Relaxed crystal structures

Cs2LiTaO4 (Cmc21), relaxed in r2SCAN:
{"group": "Cmc2_1", "cell": {"a": 6.214, "b": 12.622, "c": 8.356}, "sites": [["Cs", "4a", 0, 0.1068, 0.679], ["Cs", "4a", 0, 0.4406, 0.8262], ["Ta", "4a", 0, 0.1953, 0.1227], ["Li", "4a", 0, 0.304, 0.4087], ["O", "4a", 0, 0.3394, 0.168], ["O", "4a", 0, 0.1347, 0.3238], ["O", "8b", 0.2456, 0.1548, 0.0122]]}

Li3Bi3Te2O12 (Ia-3d), relaxed in r2SCAN:
{"group": "Ia-3d", "cell": {"a": 12.578}, "sites": [["Te", "16a", 0, 0, 0], ["Bi", "24c", 0.125, 0, 0.25], ["Li", "24d", 0.375, 0, 0.25], ["O", "96h", -0.029, 0.0498, 0.1428]]}

Li3Nd2BiTe2O12 (I41/acd), relaxed in r2SCAN:
{"group": "I4_1/acd", "origin": 2, "cell": {"a": 12.583, "c": 12.591}, "sites": [["Te", "16c", 0, 0, 0], ["Bi", "8b", 0, 0.25, 0.125], ["Nd", "16e", 0.1245, 0, 0.25], ["Li", "8a", 0, 0.25, 0.375], ["Li", "16e", 0.3739, 0, 0.25], ["O", "32g", -0.0288, 0.0484, 0.1429], ["O", "32g", 0.1428, -0.027, 0.0502], ["O", "32g", 0.05, 0.143, -0.0278]]}

Li3LaBi2Te2O12 (I41/acd), relaxed in r2SCAN:
{"group": "I4_1/acd", "origin": 2, "cell": {"a": 12.657, "c": 12.605}, "sites": [["Te", "16c", 0, 0, 0], ["La", "8b", 0, 0.25, 0.125], ["Bi", "16e", 0.1264, 0, 0.25], ["Li", "8a", 0, 0.25, 0.375], ["Li", "16e", 0.3763, 0, 0.25], ["O", "32g", -0.0268, 0.049, 0.1429], ["O", "32g", 0.1429, -0.0289, 0.0483], ["O", "32g", 0.0496, 0.1415, -0.0298]]}

Li3La2BiTe2O12 (I4122), relaxed in r2SCAN:
{"group": "I4_122", "cell": {"a": 12.706, "c": 12.685}, "sites": [["Te", "16g", 0.0016, 0.7502, 0.8754], ["La", "4a", 0, 0, 0], ["La", "4b", 0, 0, 0.5], ["La", "8f", 0.3748, 0.25, 0.125], ["Bi", "8f", 0.8739, 0.25, 0.125], ["Li", "8c", 0, 0, 0.25], ["Li", "8f", 0.6256, 0.25, 0.125], ["Li", "8f", 0.1229, 0.25, 0.125], ["O", "16g", -0.0262, -0.2015, 0.0176], ["O", "16g", 0.1437, -0.2777, -0.0759], ["O", "16g", 0.0501, -0.1083, -0.1541], ["O", "16g", 0.0283, -0.2983, -0.2667], ["O", "16g", -0.1407, -0.2212, -0.1719], ["O", "16g", -0.0473, -0.3913, -0.0965]]}

Li6La3Bi3Te4O24 (I4132), relaxed in r2SCAN:
{"group": "I4_132", "cell": {"a": 12.669}, "sites": [["Te", "16e", 0.0011, 0.0011, 0.0011], ["Bi", "12c", 0.125, 0, 0.25], ["La", "12d", 0.625, 0, 0.25], ["Li", "24f", 0.3736, 0, 0.25], ["O", "48i", -0.0278, 0.0502, 0.1432], ["O", "48i", 0.029, -0.0474, -0.1411]]}

Li6Pr3Bi3Te4O24 (I4132), relaxed in r2SCAN:
{"group": "I4_132", "cell": {"a": 12.621}, "sites": [["Te", "16e", 0.0005, 0.0005, 0.0005], ["Bi", "12c", 0.125, 0, 0.25], ["Pr", "12d", 0.625, 0, 0.25], ["Li", "24f", 0.3743, 0, 0.25], ["O", "48i", -0.0285, 0.05, 0.143], ["O", "48i", 0.0283, -0.0487, -0.1421]]}
